Relaxed point defects in TiSi8N12 (P21/m)

Each is one defect in a periodic cell, named by the atoms that it adds and removes. Nearby atoms may have rearranged, and its site needn't be the most stable one. Unless it was free, the lattice is the bulk crystal's, which may come from another functional.

One interstitial N atom (N97Si64Ti8, charge -2, atomic moments summing to 0.7 μB), loosely relaxed in r2SCAN:
169
Lattice="3.8541 5.8617 -6.6071 3.8541 -5.8617 -6.6071 -15.6156 0 -13.1722" pbc="T T T"
N -8.956 0.63 -24.583
Si -7.455 0.716 -23.727
N -9.657 2.198 -22.695
N -7.639 -2.224 -22.009
N -7.656 0.658 -22.03
N -4.861 0.731 -21.931
Ti -9.473 -2.171 -21.42
Ti -9.551 0.784 -21.393
Ti -9.55 3.612 -21.395
Si -6.334 0.724 -20.967
Si -6.297 -2.2 -20.943
N -6.274 -0.737 -19.994
N -6.295 2.198 -20.01
N -1.511 0.732 -19.587
N -9.15 -2.194 -19.523
N -9.088 0.739 -19.495
N -9.087 3.653 -19.496
Si -9.115 -3.666 -18.601
Si -9.089 -0.72 -18.6
Si -1.501 -0.734 -18.641
Si -9.09 2.197 -18.589
Si -9.089 5.113 -18.6
Si -6.129 -3.665 -18.264
Si -6.123 -0.735 -18.272
Si -6.13 2.197 -18.284
N -12.809 -2.098 -17.975
N -5.288 -2.201 -17.814
N -5.287 0.733 -17.827
N -5.288 3.661 -17.826
N -12.941 0.744 -17.689
N -12.942 3.649 -17.689
N -10.496 -3.665 -17.576
N -7.709 -3.666 -17.571
N -10.475 -0.711 -17.582
N -7.693 -0.747 -17.562
N -2.903 -0.734 -17.616
N -0.122 -0.734 -17.6
N -10.507 2.197 -17.599
N -7.692 2.196 -17.551
N -2.903 2.197 -17.616
N -10.476 5.105 -17.582
N -7.694 5.138 -17.562
Si -11.309 -2.183 -17.12
Si -3.712 -2.2 -17.115
Si -11.302 0.735 -17.105
Si -3.714 0.732 -17.12
Si -11.303 3.659 -17.105
Si -7.941 -3.665 -15.852
Si -7.93 -0.739 -15.851
Si -0.329 -0.73 -15.878
Si -0.323 2.197 -15.876
Si -7.931 5.132 -15.851
Si -7.92 2.197 -15.845
N -3.921 -2.2 -15.394
N -1.142 -2.197 -15.383
N -11.509 -2.122 -15.422
N -3.919 0.731 -15.398
N -1.138 0.734 -15.379
N -11.49 0.759 -15.402
N -3.919 3.665 -15.398
N -8.715 -2.199 -15.324
N -8.705 0.732 -15.323
N -8.706 3.662 -15.324
N -6.335 -3.665 -15.164
N -6.331 -0.734 -15.158
N 1.245 -0.725 -15.171
N -6.326 2.197 -15.151
N -6.331 5.128 -15.158
Ti -13.324 0.705 -14.815
Si -5.517 -5.129 -14.715
Si -5.517 -2.201 -14.715
Si -5.513 0.73 -14.713
Si 2.099 0.736 -14.717
Si -5.513 3.664 -14.713
Si -10.187 -2.19 -14.36
Si -2.542 -2.199 -14.355
Si -2.541 0.732 -14.357
Si -2.542 3.663 -14.357
Si -10.15 0.734 -14.336
N 5.065 -0.737 -13.499
N -2.53 -3.664 -13.408
N -10.128 -0.729 -13.386
N -2.533 -0.734 -13.41
N -10.126 2.198 -13.382
N -2.536 2.198 -13.412
N -5.365 -2.201 -12.98
N 2.226 -2.204 -13.009
N -5.364 0.729 -12.98
N 2.251 0.741 -12.99
N -5.364 3.663 -12.98
N -13.004 0.725 -12.917
Si 2.257 -0.734 -12.057
Si -5.354 -3.665 -12.033
Si -5.355 -0.735 -12.034
Si -5.356 2.196 -12.037
Si 2.319 2.196 -12.006
Si -2.382 -3.665 -11.673
Si -9.977 -0.733 -11.665
Si -2.381 -0.734 -11.676
Si -2.384 2.197 -11.678
Si -2.381 5.128 -11.676
Ti 5.454 -0.74 -11.628
N -1.566 -5.129 -11.228
N -1.566 -2.2 -11.228
N -9.142 0.733 -11.207
N -1.566 0.733 -11.237
N -1.566 3.661 -11.237
N 0.819 -3.664 -11.057
N 0.807 -0.735 -11.073
N 0.827 2.197 -11.065
N -3.977 -3.666 -10.992
N -6.757 -0.734 -11.009
N -3.976 -0.736 -10.993
N 3.595 -0.75 -11.007
N -6.756 2.197 -11.008
N -3.979 2.196 -10.998
N 3.636 2.195 -10.898
Si 0.033 -5.131 -10.533
Si -7.568 -2.2 -10.512
Si 0.033 -2.197 -10.534
Si -7.566 0.732 -10.508
Si 0.036 0.737 -10.546
Si 0.036 3.659 -10.546
Si 3.437 -3.664 -9.281
Si -4.183 -0.738 -9.271
Si 3.402 -0.734 -9.315
Si -4.193 2.197 -9.279
Si 3.38 2.197 -9.181
N -0.182 -5.129 -8.822
N 2.633 -5.121 -8.779
N -4.992 -2.202 -8.772
N -0.182 -2.197 -8.822
N 2.633 -2.207 -8.778
N 5.05 -0.724 -8.765
N -7.775 0.734 -8.787
N -4.997 0.729 -8.776
N -0.218 0.74 -8.836
N 2.541 0.696 -8.845
N -0.218 3.658 -8.836
N 2.542 3.699 -8.845
N 5.084 -3.665 -8.715
N -2.599 -3.664 -8.568
N -2.609 -0.742 -8.564
N -2.621 2.197 -8.575
Si -1.755 -2.203 -8.11
Si -1.784 0.733 -8.125
Si -1.784 3.662 -8.125
N 4.647 2.197 -8.002
Si 1.218 -5.101 -7.768
Si 1.218 -2.225 -7.768
Si 1.178 0.721 -7.811
Si 1.179 3.675 -7.811
Si -6.397 0.732 -7.748
N 1.211 -0.727 -6.892
N 1.24 2.198 -6.895
N 1.223 -3.663 -6.841
N -6.387 -0.733 -6.803
N -1.603 -2.21 -6.383
N -1.627 0.735 -6.401
Si -1.596 -0.735 -5.45
Si -1.596 2.196 -5.445
Ti 1.6 -0.729 -5.021
Ti 1.591 2.196 -5.001
Ti 1.679 -3.664 -4.831
N -3.047 -0.732 -4.466
N -0.259 -0.721 -4.4
N -0.244 2.195 -4.384
Si -0.452 -0.732 -2.708
N 1.196 -0.742 -2.157

One interstitial Si atom (N96Si65Ti8, charge +4), loosely relaxed in r2SCAN:
169
Lattice="3.8541 5.8617 -6.6071 3.8541 -5.8617 -6.6071 -15.6156 0 -13.1722" pbc="T T T"
N -9.15 0.719 -23.938
Si -7.407 0.739 -23.704
N -7.641 -2.128 -22.017
N -4.783 0.725 -22.034
Ti -9.612 0.674 -21.862
N -7.539 0.865 -21.904
Ti -9.495 -2.207 -21.462
Si -6.256 -2.212 -20.972
Si -6.054 0.626 -20.953
Si -7.949 2.2 -20.648
N -6.2 -0.76 -20.005
N -6.305 2.199 -20.009
N -8.998 0.89 -19.698
N -8.998 3.508 -19.697
N -9.152 -2.184 -19.584
N -1.522 0.729 -19.612
Si -9.086 -3.662 -18.659
Si -9.055 -0.704 -18.697
Si -1.491 -0.735 -18.66
Si -9.054 5.103 -18.696
Si -9.187 2.198 -18.524
Si -6.079 -3.664 -18.291
Si -6.066 -0.743 -18.257
Si -6.111 2.198 -18.136
N -5.28 -2.206 -17.82
N -5.274 0.739 -17.834
N -5.274 3.656 -17.834
N -10.55 -3.661 -17.685
N -10.539 -0.709 -17.702
N -10.633 2.2 -17.658
N -10.539 5.11 -17.701
N -7.702 -3.664 -17.643
N -7.702 -0.698 -17.646
N -2.906 -0.734 -17.647
N -0.126 -0.735 -17.612
N -13.049 0.725 -17.562
N -7.753 2.198 -17.576
N -2.897 2.197 -17.645
N -13.048 3.681 -17.562
N -7.702 5.093 -17.645
N -13.005 -2.176 -17.33
Si -11.262 -2.198 -17.096
Si -3.669 -2.202 -17.111
Si -11.381 0.719 -17.117
Si -3.656 0.733 -17.108
Si -11.38 3.682 -17.117
Si -7.822 -3.664 -15.929
Si -7.849 -0.693 -15.911
Si -0.351 -0.735 -15.898
Si -0.352 2.196 -15.899
Si -7.848 5.089 -15.91
Si -7.896 2.198 -15.833
N -8.637 -2.191 -15.426
N -3.899 -2.195 -15.403
N -1.146 -2.199 -15.397
N -11.496 0.667 -15.409
N -8.719 0.731 -15.399
N -3.9 0.738 -15.404
N -1.147 0.731 -15.4
N 3.646 0.744 -15.36
N -8.718 3.666 -15.398
N -3.9 3.658 -15.404
N -11.393 -2.325 -15.297
Ti -13.465 -2.134 -15.251
N -6.295 -3.664 -15.201
N -6.298 -0.724 -15.216
N 1.226 -0.734 -15.163
N -6.307 2.197 -15.211
N -6.298 5.119 -15.216
Ti -13.35 0.747 -14.853
Si -5.472 -5.135 -14.725
Si -5.473 -2.193 -14.725
Si -5.473 0.735 -14.719
Si 2.031 0.73 -14.717
Si -5.473 3.66 -14.719
Si -10.111 0.748 -14.365
Si -2.522 -2.199 -14.347
Si -9.908 -2.09 -14.346
Si -2.522 0.732 -14.346
Si -2.522 3.663 -14.346
N -2.516 -3.664 -13.404
N -10.054 -0.703 -13.398
N -2.517 -0.733 -13.405
N 5.114 -0.726 -13.402
N -10.128 2.199 -13.427
N -2.517 2.197 -13.405
N -5.377 -2.197 -13.005
N 2.207 -2.203 -12.969
N -13.006 0.721 -12.976
N -5.374 0.732 -13.001
N 2.201 0.727 -12.974
N -5.374 3.66 -13.001
Si -5.34 -3.665 -12.058
Si -5.345 -0.733 -12.053
Si -5.344 2.197 -12.05
Si 2.153 2.196 -12.061
Si 2.17 -0.739 -12.043
Si -2.385 -3.665 -11.673
Si -2.388 -0.735 -11.675
Si -2.388 2.197 -11.676
Si -2.388 5.128 -11.675
Si -9.92 -0.722 -11.65
Ti 5.354 -0.732 -11.536
Ti 5.361 2.201 -11.463
N -1.57 -5.132 -11.199
N -1.569 -2.198 -11.198
N -9.134 0.74 -11.213
N -1.569 0.731 -11.208
N -1.57 3.662 -11.208
N -3.978 -3.666 -11.006
N 0.809 -3.665 -10.974
N -6.76 -0.733 -11.039
N -3.98 -0.735 -11.005
N 0.816 -0.736 -10.964
N 3.556 -0.737 -10.964
N -6.755 2.197 -11.034
N -3.978 2.196 -11.004
N 0.814 2.196 -10.967
N 3.549 2.195 -10.99
Si -0.007 -5.126 -10.488
Si -7.51 -2.2 -10.501
Si -0.006 -2.203 -10.488
Si -7.523 0.735 -10.504
Si -0.012 0.728 -10.49
Si -0.013 3.665 -10.491
Si 3.356 -3.664 -9.252
Si 3.28 -0.751 -9.274
Si -4.205 -0.734 -9.291
Si -4.206 2.196 -9.29
Si 3.252 2.198 -9.298
N -5.001 -2.2 -8.792
N -0.207 -2.209 -8.752
N -7.753 0.729 -8.796
N -4.999 0.731 -8.79
N -0.221 0.727 -8.763
N 4.948 2.201 -8.784
N -0.221 3.669 -8.764
N 2.577 -5.11 -8.716
N 5.028 -3.661 -8.687
N 2.577 -2.217 -8.716
N 4.933 -0.763 -8.664
N 2.558 0.726 -8.745
N 2.558 3.67 -8.745
N -2.629 -3.665 -8.555
N -2.628 -0.735 -8.556
N -2.63 2.197 -8.553
Si -1.822 -2.199 -8.11
Si -1.827 0.732 -8.103
Si -1.827 3.661 -8.103
Si 1.154 -5.117 -7.724
Si 1.154 -2.208 -7.723
Si -6.376 0.732 -7.74
Si 1.141 0.732 -7.738
Si 1.14 3.665 -7.738
N -6.371 -0.733 -6.798
N 1.261 -0.737 -6.794
N 1.243 2.199 -6.808
N 1.289 -3.663 -6.736
N -1.654 -2.197 -6.367
N -1.647 0.732 -6.362
Si -1.685 -0.731 -5.436
Si -1.675 2.196 -5.423
Ti 1.499 -0.724 -4.927
Ti 1.5 2.203 -4.935
N -3.039 -0.733 -4.358
N -0.3 -0.734 -4.357
N -0.297 2.195 -4.344
Si -0.575 -0.714 -2.667
N 1.079 -0.698 -2.058

One interstitial Si atom (N96Si65Ti8, charge +2), loosely relaxed in r2SCAN:
169
Lattice="3.8541 5.8617 -6.6071 3.8541 -5.8617 -6.6071 -15.6156 0 -13.1722" pbc="T T T"
Si -7.395 0.731 -23.707
N -7.646 -2.199 -22.008
N -7.698 0.725 -22.025
N -4.896 0.731 -21.964
Ti -9.458 -2.195 -21.436
Ti -9.472 0.735 -21.365
Ti -9.47 3.668 -21.363
Si -6.282 -2.201 -20.935
Si -6.3 0.729 -20.939
N -6.318 -0.731 -20
N -6.336 2.199 -20.008
N -1.52 0.732 -19.585
N -9.178 -2.199 -19.534
N -9.183 0.74 -19.509
N -9.183 3.659 -19.507
Si -9.056 -3.662 -18.605
Si -9.095 -0.74 -18.591
Si -1.511 -0.733 -18.64
Si -9.109 2.199 -18.563
Si -9.095 5.139 -18.59
Si -6.103 -3.664 -18.259
Si -6.119 -0.733 -18.261
Si -6.127 2.198 -18.263
N -5.291 -2.194 -17.824
N -5.3 0.735 -17.829
N -5.3 3.66 -17.829
N -12.974 0.688 -17.676
N -12.976 3.72 -17.674
N -7.696 -3.664 -17.573
N -10.519 -0.72 -17.604
N -7.717 -0.736 -17.574
N -2.912 -0.732 -17.613
N -0.134 -0.731 -17.595
N -10.565 2.201 -17.63
N -7.723 2.197 -17.564
N -2.911 2.197 -17.614
N -10.52 5.123 -17.604
N -7.717 5.13 -17.573
N -10.442 -3.661 -17.539
Si -11.249 -2.189 -17.101
Si -3.704 -2.197 -17.105
Si -11.327 0.735 -17.103
Si -3.709 0.733 -17.109
Si -11.328 3.668 -17.103
Si -0.35 -0.734 -15.88
Si -0.35 2.195 -15.88
Si -7.926 -3.664 -15.849
Si -7.921 -0.732 -15.844
Si -7.915 2.197 -15.834
Si -7.921 5.127 -15.844
N -11.551 -2.186 -15.419
N -8.75 -2.197 -15.357
N -3.927 -2.201 -15.39
N -1.142 -2.199 -15.369
N -11.499 0.738 -15.401
N -3.927 0.73 -15.392
N -1.142 0.731 -15.367
N -3.927 3.665 -15.392
N -8.729 0.733 -15.346
N -8.729 3.662 -15.346
N -6.348 -3.665 -15.158
N -6.342 -0.736 -15.161
N 1.248 -0.734 -15.178
N -6.336 2.197 -15.159
N -6.342 5.13 -15.161
Ti -13.31 0.732 -14.828
Si -5.514 -5.128 -14.705
Si -5.514 -2.201 -14.705
Si -5.512 0.73 -14.703
Si 2.061 0.73 -14.732
Si -5.512 3.664 -14.703
Si -10.153 -2.193 -14.332
Si -2.547 -2.201 -14.345
Si -10.135 0.737 -14.328
Si -2.548 0.73 -14.346
Si -2.548 3.663 -14.346
N 5.102 -0.728 -13.458
N -2.53 -3.665 -13.397
N -10.172 -0.733 -13.392
N -2.535 -0.736 -13.4
N -10.153 2.199 -13.386
N -2.536 2.197 -13.4
N -5.374 -2.201 -12.978
N 2.234 -2.196 -12.987
N -5.375 0.729 -12.977
N 2.217 0.729 -12.994
N -5.374 3.662 -12.977
N -13.032 0.735 -12.926
Si 2.135 2.194 -12.076
Si -5.362 -3.666 -12.032
Si -5.365 -0.736 -12.033
Si 2.224 -0.732 -12.045
Si -5.364 2.196 -12.032
Si -2.394 -3.666 -11.669
Si -9.974 -0.733 -11.654
Si -2.404 -0.739 -11.672
Si -2.403 2.196 -11.673
Si -2.404 5.131 -11.672
Ti 5.439 -0.678 -11.616
N 6.669 0.881 -11.435
N -1.567 -5.133 -11.205
N -1.567 -2.2 -11.206
N -9.145 0.728 -11.217
N -1.585 0.725 -11.212
N -1.584 3.667 -11.212
N -3.982 -3.667 -10.987
N 0.824 -3.666 -11.02
N -6.766 -0.736 -11.006
N -3.988 -0.741 -10.988
N 0.827 -0.733 -11.006
N 3.615 -0.71 -10.99
N -6.765 2.197 -11.005
N -3.987 2.195 -10.986
N 0.764 2.195 -11.031
N 3.441 2.191 -10.96
Ti 5.282 2.206 -10.933
Si 0.015 -5.128 -10.525
Si -7.563 -2.2 -10.502
Si 0.014 -2.204 -10.525
Si -7.558 0.73 -10.498
Si -0.014 0.723 -10.523
Si -0.013 3.668 -10.523
Si 3.442 -3.664 -9.301
Si -4.204 -0.737 -9.273
Si 3.429 -0.732 -9.285
Si -4.204 2.195 -9.271
Si 3.296 2.197 -9.251
N 5.078 2.203 -8.957
N -0.178 -5.102 -8.785
N 5.126 -3.663 -8.849
N -4.996 -2.201 -8.76
N -0.178 -2.226 -8.785
N 5.103 -0.694 -8.777
N -7.781 0.735 -8.783
N -4.996 0.729 -8.762
N -0.194 0.729 -8.795
N -0.194 3.667 -8.795
N 2.661 -5.129 -8.743
N 2.661 -2.199 -8.743
N 2.639 0.715 -8.706
N 2.639 3.681 -8.707
N -2.609 -3.666 -8.567
N -2.606 -0.737 -8.571
N -2.613 2.195 -8.556
Si -1.793 -2.201 -8.124
Si -1.796 0.729 -8.116
Si -1.796 3.662 -8.116
Si 1.202 -5.125 -7.778
Si 1.202 -2.2 -7.778
Si 1.175 0.74 -7.763
Si 1.176 3.659 -7.763
Si -6.401 0.732 -7.738
N 1.247 -0.735 -6.853
N 1.405 -3.662 -6.758
N -6.389 -0.732 -6.792
N 1.256 2.199 -6.827
N -1.636 -2.204 -6.387
N -1.62 0.722 -6.379
Si 3.163 -3.661 -6.146
Si -1.628 -0.742 -5.438
Si -1.635 2.194 -5.45
Ti 1.587 -0.776 -5.012
Ti 1.57 2.203 -4.927
N 2.817 -2.334 -4.833
N -0.236 -0.769 -4.383
N -3.026 -0.738 -4.399
N -0.27 2.192 -4.392
Si -0.424 -0.735 -2.678
N 1.249 -0.766 -2.17

One interstitial Si atom (N96Si65Ti8, charge +3, atomic moments summing to 0.7 μB), relaxed in r2SCAN:
169
Lattice="3.8541 5.8617 -6.6071 3.8541 -5.8617 -6.6071 -15.6156 0 -13.1722" pbc="T T T"
N -9.152 0.724 -23.945
Si -7.409 0.736 -23.707
N -7.635 -2.132 -22.016
N -4.761 0.727 -22.011
N -7.501 0.839 -21.929
Ti -9.614 0.724 -21.813
Ti -9.498 -2.193 -21.449
Si -6.259 -2.21 -20.973
Si -6.059 0.626 -20.958
Si -7.972 2.2 -20.736
N -6.19 -0.761 -20.003
N -6.333 2.199 -20.017
N -9.017 0.858 -19.674
N -9.017 3.537 -19.674
N -9.14 -2.183 -19.57
N -1.517 0.729 -19.611
Si -9.084 -3.663 -18.655
Si -9.058 -0.694 -18.691
Si -1.492 -0.735 -18.661
Si -9.058 5.091 -18.691
Si -9.177 2.198 -18.543
Si -6.082 -3.664 -18.293
Si -6.072 -0.745 -18.261
Si -6.121 2.198 -18.161
N -5.277 -2.207 -17.817
N -5.275 0.741 -17.839
N -5.275 3.655 -17.839
N -10.541 -3.662 -17.682
N -10.533 -0.713 -17.694
N -10.619 2.199 -17.654
N -10.533 5.111 -17.695
N -7.695 -3.665 -17.635
N -7.696 -0.705 -17.637
N -2.904 -0.733 -17.644
N -0.126 -0.734 -17.613
N -13.038 0.724 -17.571
N -7.746 2.197 -17.577
N -2.895 2.197 -17.643
N -13.037 3.676 -17.571
N -13.007 -2.187 -17.338
Si -11.264 -2.199 -17.1
Si -3.673 -2.201 -17.113
Si -11.369 0.718 -17.113
Si -3.665 0.734 -17.113
Si -11.368 3.681 -17.113
Si -7.82 -3.664 -15.923
Si -7.85 -0.697 -15.909
Si -0.35 -0.734 -15.899
Si -0.349 2.197 -15.899
Si -7.849 5.092 -15.909
Si -7.9 2.198 -15.841
N -8.615 -2.193 -15.404
N -3.895 -2.194 -15.402
N -1.145 -2.198 -15.399
N -11.49 0.67 -15.409
N -8.709 0.729 -15.388
N -3.9 0.739 -15.405
N -1.146 0.732 -15.4
N 3.647 0.743 -15.36
N -8.708 3.667 -15.388
N -3.9 3.658 -15.405
N -11.356 -2.302 -15.322
N -6.285 -3.664 -15.2
Ti -13.469 -2.186 -15.205
N -6.293 -0.721 -15.212
N 1.225 -0.735 -15.169
N -6.31 2.198 -15.204
N -6.293 5.117 -15.212
Ti -13.352 0.733 -14.842
Si -5.472 -5.136 -14.728
Si -5.473 -2.192 -14.728
Si -5.476 0.737 -14.721
Si 2.034 0.729 -14.719
Si -5.476 3.658 -14.721
Si -9.913 -2.09 -14.351
Si -10.113 0.746 -14.366
Si -2.521 -2.198 -14.349
Si -2.523 0.733 -14.35
Si -2.523 3.663 -14.35
N -2.512 -3.663 -13.404
N -10.045 -0.703 -13.395
N -2.515 -0.732 -13.405
N 5.108 -0.724 -13.399
N -10.116 2.199 -13.425
N -2.516 2.198 -13.407
N -5.372 -2.197 -13.004
N 2.198 -2.202 -12.967
N -12.994 0.717 -12.963
N -5.369 0.733 -13.001
N 2.178 0.724 -12.981
N -5.369 3.661 -13.001
Si -5.341 -3.665 -12.058
Si -5.346 -0.733 -12.054
Si -5.344 2.197 -12.05
Si 2.142 2.197 -12.074
Si 2.176 -0.737 -12.037
Si -2.382 -3.664 -11.672
Si -9.926 -0.721 -11.654
Si -2.387 -0.734 -11.674
Si -2.386 2.197 -11.676
Si -2.387 5.129 -11.674
Ti 5.367 -0.728 -11.521
Ti 5.356 2.198 -11.445
N -1.57 -5.131 -11.199
N -1.569 -2.198 -11.199
N -9.13 0.741 -11.21
N -1.572 0.732 -11.209
N -1.572 3.663 -11.209
N -3.977 -3.665 -11.007
N 0.804 -3.664 -10.981
N -11.549 -0.763 -11.03
N -6.758 -0.734 -11.036
N -3.98 -0.735 -11.006
N 0.807 -0.735 -10.974
N 3.555 -0.736 -10.961
N -6.75 2.197 -11.03
N -3.977 2.197 -11.004
N 0.799 2.197 -10.977
N 3.518 2.196 -11.014
Si -0.002 -5.126 -10.485
Si -7.519 -2.201 -10.506
Si -0.002 -2.202 -10.485
Si -7.527 0.735 -10.505
Si -0.012 0.728 -10.487
Si -0.013 3.667 -10.487
Si -4.204 -0.733 -9.291
Si 3.299 -0.75 -9.264
Si -4.203 2.197 -9.289
Si 3.22 2.198 -9.329
Si 3.366 -3.663 -9.246
N -5 -2.199 -8.793
N -0.207 -2.207 -8.752
N -7.749 0.729 -8.795
N -4.999 0.732 -8.792
N -0.227 0.728 -8.762
N 2.536 0.721 -8.762
N 4.887 2.2 -8.839
N -0.227 3.67 -8.763
N 2.536 3.675 -8.762
N 2.574 -5.11 -8.722
N 5.032 -3.661 -8.686
N 2.574 -2.217 -8.722
N 4.935 -0.762 -8.652
N -2.627 -3.664 -8.562
N -2.629 -0.732 -8.562
N -2.633 2.197 -8.551
Si -1.82 -2.196 -8.112
Si -1.827 0.733 -8.098
Si -1.827 3.662 -8.098
Si 1.162 -5.115 -7.72
Si 1.162 -2.21 -7.72
Si -6.375 0.733 -7.741
Si 1.141 0.728 -7.735
Si 1.14 3.669 -7.735
N -6.369 -0.733 -6.798
N 1.254 -0.739 -6.79
N 1.234 2.199 -6.81
N 1.28 -3.663 -6.735
N -1.677 -2.192 -6.374
N -1.656 0.733 -6.36
Si -1.679 -0.732 -5.43
Si -1.668 2.197 -5.418
Ti 1.51 -0.734 -4.91
Ti 1.506 2.2 -4.929
N -3.048 -0.732 -4.368
N -0.301 -0.734 -4.353
N -0.299 2.196 -4.342
Si -0.556 -0.716 -2.656
N 1.081 -0.699 -2.045

One interstitial Si atom (N96Si65Ti8, charge +1, atomic moments summing to 0.9 μB), loosely relaxed in r2SCAN:
169
Lattice="3.8541 5.8617 -6.6071 3.8541 -5.8617 -6.6071 -15.6156 0 -13.1722" pbc="T T T"
N -8.895 0.862 -24.666
Si -7.393 0.727 -23.732
N -7.638 -2.204 -22.018
N -7.7 0.723 -22.049
N -4.892 0.731 -21.968
Ti -9.454 -2.197 -21.444
Ti -9.495 0.737 -21.394
Ti -9.486 3.66 -21.391
Si -6.315 0.73 -20.961
Si -6.283 -2.2 -20.946
N -6.311 -0.729 -20.01
N -6.332 2.199 -20.019
N -1.522 0.733 -19.582
N -9.156 -2.202 -19.543
N -9.172 0.737 -19.526
N -9.17 3.656 -19.522
Si -9.05 -3.664 -18.614
Si -9.089 -0.737 -18.607
Si -1.513 -0.731 -18.636
Si -9.109 2.196 -18.586
Si -9.088 5.129 -18.604
Si -6.099 -3.663 -18.268
Si -6.118 -0.731 -18.274
Si -6.13 2.197 -18.278
N -12.764 -2.333 -18.008
N -5.285 -2.192 -17.831
N -5.296 0.737 -17.834
N -5.296 3.658 -17.834
N -12.966 0.678 -17.684
N -12.965 3.714 -17.683
N -7.685 -3.665 -17.578
N -10.499 -0.722 -17.607
N -7.709 -0.735 -17.581
N -2.911 -0.73 -17.607
N -0.138 -0.727 -17.59
N -10.556 2.196 -17.639
N -7.72 2.196 -17.575
N -2.909 2.198 -17.607
N -10.496 5.114 -17.602
N -7.708 5.13 -17.58
N -10.419 -3.663 -17.541
Si -11.246 -2.194 -17.114
Si -3.707 -2.195 -17.104
Si -11.32 0.727 -17.115
Si -3.713 0.735 -17.108
Si -11.319 3.665 -17.114
Si -7.929 -3.664 -15.858
Si -7.922 -0.733 -15.856
Si -0.348 -0.732 -15.873
Si -0.348 2.197 -15.873
Si -7.923 5.129 -15.855
Si -7.916 2.198 -15.848
N -11.543 -2.181 -15.432
N -8.742 -2.196 -15.36
N -3.928 -2.2 -15.387
N -1.143 -2.197 -15.363
N -11.492 0.738 -15.411
N -8.722 0.734 -15.351
N -3.929 0.732 -15.389
N -1.144 0.733 -15.361
N -8.722 3.662 -15.35
N -3.929 3.666 -15.389
N -6.348 -3.664 -15.158
N -6.341 -0.735 -15.162
N 1.246 -0.731 -15.174
N -6.336 2.198 -15.16
N -6.342 5.131 -15.16
Ti -13.307 0.729 -14.835
Si -5.518 -5.127 -14.704
Si -5.519 -2.2 -14.704
Si -5.516 0.731 -14.703
Si 2.064 0.734 -14.72
Si -5.517 3.665 -14.703
Si -10.163 -2.192 -14.349
Si -2.55 -2.199 -14.341
Si -10.136 0.736 -14.339
Si -2.551 0.732 -14.341
Si -2.551 3.664 -14.341
N 5.084 -0.724 -13.453
N -2.532 -3.664 -13.392
N -10.161 -0.732 -13.4
N -2.539 -0.735 -13.395
N -10.142 2.199 -13.393
N -2.538 2.198 -13.394
N -5.377 -2.2 -12.975
N 2.226 -2.191 -12.978
N -5.377 0.731 -12.974
N 2.203 0.736 -12.987
N -5.377 3.664 -12.974
N -13.014 0.733 -12.933
Si 2.125 2.197 -12.05
Si -5.362 -3.664 -12.028
Si -5.367 -0.736 -12.029
Si 2.233 -0.723 -12.035
Si -5.365 2.197 -12.028
Si -2.392 -3.665 -11.661
Si -9.971 -0.733 -11.664
Si -2.406 -0.74 -11.665
Si -2.403 2.197 -11.665
Si -2.406 5.134 -11.664
Ti 5.463 -0.664 -11.615
N -1.568 -5.131 -11.2
N -1.568 -2.198 -11.201
N -9.139 0.728 -11.221
N -1.594 0.722 -11.202
N -1.595 3.671 -11.202
N -3.983 -3.665 -10.983
N 0.816 -3.665 -11.021
N -6.765 -0.735 -11
N -3.992 -0.742 -10.983
N 0.823 -0.73 -11.002
N 3.621 -0.686 -10.988
N -6.764 2.198 -10.999
N -3.99 2.196 -10.981
N 0.725 2.197 -11.041
Ti 5.233 2.193 -11.011
N 3.375 2.199 -10.91
Si 0.018 -5.128 -10.515
Si -7.567 -2.2 -10.501
Si 0.018 -2.202 -10.515
Si -7.56 0.731 -10.496
Si -0.018 0.724 -10.512
Si -0.018 3.669 -10.512
Si 3.442 -3.664 -9.295
Si -4.202 -0.736 -9.266
Si 3.422 -0.726 -9.286
Si -4.202 2.197 -9.263
Si 3.302 2.2 -9.218
N 5.138 -3.665 -8.876
N 5.054 2.204 -8.88
N -0.18 -5.101 -8.779
N 2.652 -5.13 -8.755
N -4.998 -2.2 -8.754
N -0.181 -2.226 -8.779
N 2.648 -2.196 -8.764
N 5.091 -0.715 -8.771
N -7.782 0.736 -8.779
N -4.998 0.73 -8.756
N -0.199 0.728 -8.786
N -0.201 3.667 -8.786
N 2.63 0.71 -8.685
N 2.628 3.687 -8.685
N -2.61 -3.664 -8.565
N -2.608 -0.736 -8.566
N -2.616 2.197 -8.548
Si -1.791 -2.2 -8.113
Si -1.796 0.729 -8.104
Si -1.796 3.665 -8.104
Si 1.21 -5.123 -7.77
Si 1.21 -2.205 -7.773
Si -6.404 0.733 -7.734
Si 1.175 0.734 -7.747
Si 1.172 3.661 -7.747
N 1.412 -3.662 -6.764
N -6.392 -0.731 -6.787
N 1.237 -0.744 -6.846
N 1.241 2.198 -6.817
N -1.65 -2.205 -6.38
N -1.627 0.721 -6.37
Si 3.204 -3.661 -6.162
Si -1.62 -0.746 -5.425
Si -1.633 2.196 -5.441
Ti 1.605 -0.808 -5.006
Ti 1.572 2.195 -4.914
N -0.233 -0.776 -4.376
N -3.032 -0.738 -4.395
N -0.274 2.196 -4.387
Si -0.43 -0.74 -2.673
N 1.237 -0.752 -2.156
